Relaxed structures from a DFT study of these cases:
- an O vacancy with added H near the interface of amorphous Al2O3 on β-Ga2O3(-201)
- an O vacancy near the interface of amorphous Al2O3 on β-Ga2O3(-201)

They can include metastable forms and reference structures, such as a clean host or a free molecule. Learned potentials proposed many of the starting structures, and made any amorphous part.

A periodic cell (Al48Ga60HO161, charge +3), relaxed in HSE06:
270
Lattice="10.5862 0 0 0.3246 10.5813 0 0 0 25.3893" pbc="T T T"
Al 0.453 9.993 0.047
Ga 5.975 8.736 0.127
Ga 3.697 6.695 0.229
Ga 7.844 0.193 0.434
Ga 9.896 2.292 0.373
Ga 1.721 4.276 0.426
O 3.407 4.89 0.795
O 5.465 6.984 0.757
O 1.023 2.707 1.047
O 0.442 5.565 1.04
O 7.615 9.121 1.019
O 4.774 9.999 1.085
O 9.603 0.512 1.184
O 6.225 4.059 1.181
O 8.417 6.171 1.168
O 6.668 1.479 1.268
O 3.892 1.94 1.269
O 2.625 7.728 1.278
O 10.495 8.53 1.315
O 1.859 10.464 1.319
O 8.817 3.419 1.403
Ga 6.464 5.922 2.004
Ga 4.352 3.795 2.09
Ga 2.091 1.633 2.233
Ga 1.055 7.21 2.233
Ga 8.706 8.057 2.178
Ga 3.223 9.306 2.168
Ga 5.085 0.822 2.433
Ga 7.289 2.928 2.508
Ga 9.387 4.973 2.476
Ga 10.864 10.13 2.636
O 2.776 3.243 3.146
O 4.956 5.341 3.103
O 7.137 7.386 3.128
O 3.342 0.392 3.298
O 5.53 2.539 3.345
O 9.923 6.725 3.257
O 7.696 4.649 3.371
O 2.092 6.054 3.422
O 4.309 8.208 3.41
O 1.513 8.847 3.401
O 9.276 9.468 3.447
O 0.646 1.102 3.472
O 6.476 10.273 3.506
O 8.348 1.783 3.606
O 10.537 3.945 3.555
Ga 3.805 6.514 3.937
Ga 6.009 8.55 3.996
Ga 7.816 0.117 4.147
Ga 10.033 2.282 4.142
Ga 1.672 4.381 4.051
Ga 9.813 6.845 5.125
Ga 3.253 0.483 5.153
Ga 5.434 2.612 5.199
Ga 7.62 4.732 5.213
Ga 1.442 8.917 5.236
O 4.947 0.927 5.728
O 9.318 5.178 5.744
O 0.901 7.252 5.749
O 7.125 3.051 5.764
O 3.121 9.4 5.756
O 4.275 3.799 5.939
O 1.536 4.455 5.925
O 6.473 5.925 5.948
O 3.723 6.573 5.851
O 5.921 8.681 5.891
O 7.744 0.222 5.996
O 2.119 1.673 5.953
O 9.927 2.346 5.997
O 8.678 8.013 5.965
O 10.865 10.118 6.002
Ga 2.731 3.206 6.939
Ga 4.903 5.345 6.9
Ga 1.955 6.186 6.935
Ga 7.109 7.454 6.929
Ga 4.165 8.31 6.922
Ga 0.573 1.095 6.959
Ga 8.165 1.974 7.001
Ga 10.352 4.097 6.98
Ga 9.294 9.55 6.965
Ga 6.311 10.444 6.969
O 2.602 7.721 7.939
O 9.372 0.714 8.013
O 6.606 1.4 8.007
O 0.984 2.847 7.983
O 8.797 3.509 7.999
O 3.149 4.969 7.967
O 0.404 5.62 8.007
O 5.343 7.079 7.961
O 7.52 9.187 7.995
O 4.782 9.839 7.987
O 1.611 0.041 8.227
O 3.756 2.147 8.205
O 5.93 4.291 8.183
O 8.124 6.396 8.227
O 10.322 8.503 8.251
Ga 5.444 2.61 8.731
Ga 7.63 4.703 8.712
Ga 9.826 6.814 8.747
Ga 1.467 8.919 8.693
Ga 3.315 0.459 8.756
Ga 9.286 0.783 9.849
Ga 0.89 2.917 9.83
Ga 3.027 5.047 9.814
Ga 5.248 7.143 9.805
Ga 7.407 9.284 9.836
O 0.383 1.25 10.426
O 4.7 5.5 10.423
O 2.565 3.385 10.451
O 6.924 7.617 10.452
O 9.091 9.688 10.486
O 5.343 2.711 10.587
O 10.297 4.087 10.597
O 7.539 4.756 10.588
O 4.096 8.299 10.629
O 1.404 9.002 10.573
O 6.239 10.462 10.634
O 3.237 0.539 10.652
O 8.144 1.923 10.726
O 1.886 6.23 10.664
O 9.702 6.948 10.661
Ga 5.795 4.404 11.543
Ga 10.331 8.643 11.488
Ga 1.472 0.207 11.62
Ga 8.73 3.517 11.636
Ga 0.336 5.598 11.6
Ga 7.921 6.468 11.589
Ga 2.552 7.744 11.64
Ga 4.731 9.81 11.604
Ga 6.534 1.386 11.653
Ga 3.619 2.284 11.663
O 2.041 1.733 12.649
O 9.187 5.221 12.573
O 6.36 5.905 12.608
O 2.986 9.516 12.638
O 10.806 10.163 12.588
O 6.892 3.152 12.681
O 0.712 7.505 12.728
O 4.922 1.367 12.796
O 4.251 3.835 12.805
O 5.776 8.785 12.844
O 7.583 0.18 12.87
O 9.731 2.525 12.939
O 1.355 4.595 12.875
O 3.515 6.747 12.987
Ga 9.264 0.778 13.214
O 8.463 7.578 13.22
Ga 0.874 2.914 13.413
Ga 5.256 7.125 13.408
Ga 3.003 5.071 13.519
Ga 7.432 9.137 13.582
Al 5.574 2.838 13.874
Al 9.043 6.036 14.112
Al 2.896 9.623 14.39
Al 0.492 7.717 14.534
O 10.556 6.112 14.996
O 4.506 9.867 15.004
O 1.425 0.18 15.111
O 9.265 0.819 15.057
O 6.254 1.604 15.112
O 2.097 8.206 15.116
O 5.31 4.156 15.161
O 7.878 5.234 15.157
O 0.905 2.854 15.28
O 2.767 4.982 15.324
O 5.498 7.062 15.276
O 9.937 8.828 15.413
O 7.195 9.149 15.377
O 3.59 2.106 15.649
H 8.14 4.371 15.595
Al 4.814 0.787 15.679
Al 6.22 5.523 15.788
Al 7.788 1.286 15.944
Al 10.755 10.332 15.941
Al 1.942 1.553 16.126
Al 5.524 8.741 16.238
Al 3.881 3.804 16.263
Al 10.096 2.831 16.417
O 8.368 2.876 16.406
Al 1.359 5.206 16.524
Al 8.376 8.801 16.71
Al 2.243 8.223 16.911
O 0.205 1.321 17.115
O 5.597 10.56 17.158
O 8.108 0.041 17.254
O 10.541 4.305 17.27
O 3.88 8.682 17.259
O 1.37 6.788 17.361
O 0.93 9.392 17.42
O 2.54 4.178 17.522
O 6.623 5.434 17.477
O 2.558 0.689 17.634
O 6.74 8.189 17.553
O 9.181 7.439 17.688
O 4.942 3.634 17.764
Al 4.247 10.276 18.219
Al 7.941 6.285 18.283
Al 0.977 0.291 18.354
Al 6.622 3.88 18.609
Al 0.24 7.582 18.705
Al 3.7 4.284 18.823
Al 7.676 0.662 18.927
O 8.344 4.586 18.937
O 6.601 2.062 19.026
Al 10.083 4.353 18.989
Al 6.511 8.458 19.275
O 3.99 5.816 19.599
O 10.63 5.948 19.599
O 1.984 8.097 19.609
O 4.733 8.709 19.646
O 4.283 0.601 19.778
O 7.325 6.971 19.8
O 7.464 9.791 19.804
O 9.091 0.813 19.889
O 0.309 3.062 19.894
O 10.202 8.739 19.929
O 1.091 0.264 20.022
O 3.378 3.087 20.071
Al 3.49 7.408 20.098
Al 5.101 2.215 20.168
O 5.78 4.066 20.271
Al 1.807 3.201 20.832
Al 10.447 1.398 20.934
Al 1.124 9.202 20.933
Al 9.003 9.726 20.936
Al 4.299 9.938 20.96
Al 5.027 5.49 21.177
Al 0.276 5.957 21.341
Al 7.955 6.589 21.429
O 1.617 4.795 21.678
O 4.149 7.065 21.706
O 9.2 5.328 21.846
O 2.831 9.528 21.847
O 5.484 1.773 21.906
O 8.616 8.126 21.948
O 10.536 10.339 21.948
O 1.486 1.938 21.955
O 0.877 7.464 22.011
O 6.379 6.293 22.105
O 5.53 9.488 22.097
O 7.793 0.097 22.331
O 9.437 2.3 22.255
O 4.319 4.462 22.534
Al 6.148 0.26 22.744
Al 5.49 7.768 22.835
Al 8.864 3.823 22.925
Al 5.541 3.232 22.951
Al 2.679 4.831 23.117
Al 9.233 0.744 23.257
O 7.15 3.772 23.495
Al 3.082 9.483 23.633
Al 1.717 1.799 23.674
Al 8.627 8.357 23.706
Al 0.996 7.436 23.754
O 6.911 8.053 23.984
O 3.049 0.62 24.098
O 2.125 3.483 24.112
O 2.265 6.215 24.154
O 9.878 7.101 24.238
O 4.276 8.242 24.181
O 1.513 9.012 24.301
O 0.227 1.099 24.362
O 9.741 4.221 24.405
O 9.401 9.801 24.412
O 5.861 0.031 24.48
O 5.239 2.5 24.497
O 8.258 1.736 24.69
Al 4.473 1.002 25.189
Al 6.845 2.908 25.219
Al 9.608 5.718 25.303

A periodic cell (Al48Ga60O162), relaxed in r2SCAN:
270
Lattice="10.5862 0 0 0.3246 10.5813 0 0 0 25.3893" pbc="T T T"
Al 0.486 9.963 0.022
Ga 5.988 8.703 0.097
Ga 3.712 6.674 0.22
Ga 9.91 2.267 0.345
Ga 7.856 0.164 0.412
Ga 1.741 4.255 0.414
O 5.482 6.957 0.748
O 3.428 4.868 0.792
O 1.03 2.685 1.031
O 0.457 5.539 1.024
O 7.633 9.085 0.991
O 8.428 6.145 1.134
O 4.794 9.977 1.069
O 9.617 0.49 1.163
O 6.225 4.043 1.178
O 6.688 1.453 1.261
O 3.899 1.917 1.252
O 8.788 3.393 1.348
O 2.629 7.715 1.25
O 10.514 8.512 1.282
O 1.875 10.447 1.293
Ga 6.468 5.895 2.012
Ga 4.361 3.774 2.095
Ga 2.102 1.615 2.223
Ga 1.065 7.193 2.226
Ga 8.715 8.032 2.164
Ga 3.232 9.285 2.162
Ga 5.088 0.799 2.438
Ga 7.292 2.901 2.518
Ga 9.389 4.954 2.458
Ga 10.868 10.117 2.622
O 2.779 3.224 3.142
O 4.96 5.321 3.116
O 7.145 7.364 3.12
O 9.923 6.714 3.232
O 3.342 0.374 3.289
O 5.529 2.522 3.339
O 7.697 4.635 3.354
O 2.096 6.035 3.402
O 4.314 8.187 3.388
O 1.518 8.833 3.387
O 9.282 9.448 3.427
O 0.657 1.085 3.462
O 10.54 3.92 3.522
O 6.487 10.248 3.49
O 8.364 1.759 3.59
Ga 3.804 6.5 3.957
Ga 6.013 8.527 4.007
Ga 1.673 4.366 4.058
Ga 7.823 0.094 4.155
Ga 10.045 2.263 4.158
Ga 9.781 6.859 5.114
Ga 3.22 0.495 5.153
Ga 5.407 2.624 5.205
Ga 7.595 4.744 5.21
Ga 1.408 8.931 5.235
O 4.922 0.931 5.717
O 9.302 5.182 5.724
O 0.876 7.256 5.732
O 3.094 9.405 5.746
O 7.108 3.056 5.756
O 4.242 3.815 5.933
O 1.509 4.463 5.926
O 6.436 5.933 5.942
O 3.688 6.586 5.861
O 8.634 8.034 5.932
O 5.886 8.688 5.891
O 7.716 0.239 5.995
O 2.084 1.686 5.958
O 9.906 2.361 6.002
O 10.82 10.143 5.968
Ga 4.872 5.355 6.925
Ga 1.921 6.207 6.949
Ga 7.08 7.465 6.939
Ga 4.122 8.323 6.939
Ga 0.537 1.099 6.984
Ga 8.138 1.986 7.017
Ga 2.702 3.219 6.96
Ga 10.327 4.112 6.987
Ga 9.266 9.558 6.972
Ga 6.278 10.453 6.971
O 9.346 0.727 8.019
O 6.575 1.407 8.019
O 0.958 2.864 8.007
O 8.772 3.527 8.011
O 3.124 4.982 7.976
O 0.381 5.628 8.017
O 5.305 7.089 7.972
O 2.559 7.74 7.967
O 7.489 9.197 7.982
O 4.746 9.852 7.994
O 1.559 0.037 8.238
O 3.725 2.163 8.229
O 5.892 4.295 8.222
O 8.101 6.413 8.225
O 10.286 8.509 8.242
Ga 7.602 4.724 8.732
Ga 3.264 0.465 8.771
Ga 5.416 2.606 8.779
Ga 9.807 6.823 8.785
Ga 1.413 8.922 8.775
Ga 2.974 5.108 9.825
Ga 5.174 7.221 9.824
Ga 7.356 9.33 9.827
Ga 9.23 0.82 9.872
Ga 0.841 2.976 9.862
O 0.32 1.312 10.466
O 2.531 3.442 10.5
O 4.652 5.556 10.465
O 6.866 7.661 10.459
O 9.029 9.728 10.512
O 7.498 4.826 10.619
O 4.017 8.39 10.636
O 1.278 9.045 10.65
O 6.186 10.526 10.614
O 3.129 0.592 10.652
O 8.079 2.029 10.668
O 5.286 2.731 10.674
O 10.252 4.162 10.651
O 1.832 6.299 10.658
O 9.675 6.956 10.688
Ga 6.516 1.441 11.627
Ga 5.761 4.485 11.555
Ga 7.895 6.53 11.59
Ga 4.658 9.917 11.634
Ga 1.369 0.229 11.655
Ga 3.55 2.304 11.678
Ga 8.699 3.583 11.656
Ga 0.311 5.673 11.655
Ga 2.485 7.809 11.667
Ga 10.163 8.665 11.668
O 4.717 1.1 12.749
O 1.995 1.767 12.711
O 6.938 3.247 12.683
O 9.11 5.332 12.723
O 6.356 5.973 12.707
O 2.885 9.551 12.689
O 10.712 10.23 12.666
O 0.732 7.511 12.812
O 5.717 8.834 12.834
O 7.525 0.34 12.855
O 1.367 4.622 12.864
O 9.67 2.595 12.958
O 4.376 3.815 12.969
O 3.491 6.752 12.958
O 8.603 7.862 12.966
Ga 9.216 0.867 13.349
Ga 0.81 2.977 13.436
Ga 7.405 9.233 13.412
Ga 3.021 5.074 13.517
Ga 5.189 7.194 13.47
Al 5.944 3.396 14.114
Al 9.07 6.317 14.189
Al 2.765 9.703 14.443
Al 4.568 1.114 14.559
Al 0.668 7.673 14.63
O 6.153 1.802 14.957
O 10.643 6.071 15.042
O 4.406 10.077 14.966
O 1.265 0.21 15.163
O 9.065 0.965 15.179
O 2.231 8.214 15.214
O 7.221 9.462 15.238
O 0.678 2.896 15.285
O 5.486 4.596 15.304
O 2.758 5.021 15.313
O 5.277 7.364 15.337
O 3.465 2.29 15.387
O 7.897 6.669 15.415
O 9.982 8.717 15.365
Al 7.231 0.576 15.993
Al 1.825 1.671 16.031
Al 6.324 6.063 16.01
Al 3.908 3.894 16.223
Al 5.514 9.02 16.18
Al 10.447 10.306 16.179
Al 9.751 2.658 16.415
Al 1.259 5.173 16.465
Al 8.43 8.337 16.5
O 7.908 3.168 16.878
O 5.613 0.134 17.01
Al 2.352 8.29 17.027
O 0.128 1.326 17.17
O 8.091 1.728 17.182
O 10.426 4.192 17.236
O 8.746 10.083 17.188
O 1.447 6.789 17.337
O 3.946 9.045 17.308
O 6.714 8.148 17.375
O 2.518 4.171 17.495
O 1.009 9.417 17.467
O 2.593 0.999 17.553
O 6.733 5.427 17.587
O 4.95 3.573 17.709
O 9.292 7.234 17.722
Al 4.099 0.151 17.924
Al 1.088 0.367 18.308
Al 8.141 6.076 18.405
Al 6.715 3.737 18.489
Al 0.304 7.506 18.691
Al 7.774 0.635 18.784
Al 3.705 4.193 18.788
Al 10.167 4.23 18.985
O 6.6 1.972 19.123
O 8.431 4.453 19.119
Al 6.585 8.38 19.137
O 3.987 5.704 19.612
O 10.733 5.84 19.581
O 2.063 8.024 19.578
O 4.363 0.522 19.666
O 4.884 8.428 19.735
O 7.51 9.745 19.694
O 7.464 6.958 19.763
O 9.136 0.749 19.858
O 0.402 2.961 19.89
O 10.265 8.656 19.926
O 1.161 0.227 19.98
O 3.426 2.99 20.051
Al 3.535 7.297 20.143
Al 5.173 2.174 20.192
O 5.821 3.999 20.257
Al 1.88 3.125 20.846
Al 4.389 9.8 20.801
Al 10.497 1.337 20.895
Al 1.188 9.168 20.875
Al 9.026 9.687 20.855
Al 5.067 5.389 21.155
Al 0.337 5.894 21.326
Al 8.003 6.568 21.402
O 1.668 4.724 21.68
O 4.107 6.905 21.787
O 2.907 9.465 21.764
O 5.49 1.704 21.924
O 9.253 5.309 21.854
O 8.654 8.104 21.933
O 10.584 10.301 21.913
O 1.541 1.866 21.964
O 6.41 6.262 22.04
O 0.936 7.404 21.99
O 5.54 9.433 22.075
O 9.48 2.264 22.224
O 7.819 0.058 22.288
O 4.366 4.373 22.534
Al 6.171 0.189 22.715
Al 5.502 7.703 22.801
Al 8.905 3.789 22.894
Al 5.591 3.165 22.954
Al 2.742 4.808 23.11
Al 9.263 0.698 23.214
O 7.193 3.747 23.482
Al 3.131 9.458 23.557
Al 1.761 1.766 23.681
Al 1.033 7.407 23.731
Al 8.653 8.32 23.685
O 6.935 7.993 23.959
O 3.092 0.582 24.081
O 2.174 3.452 24.109
O 2.286 6.177 24.157
O 9.914 7.072 24.22
O 4.307 8.22 24.163
O 1.555 8.996 24.25
O 0.257 1.066 24.344
O 9.783 4.18 24.385
O 9.431 9.767 24.383
O 5.293 2.46 24.51
O 6.224 10.563 24.463
O 8.28 1.696 24.657
Al 4.509 0.962 25.187
Al 6.896 2.893 25.235
Al 9.633 5.686 25.28
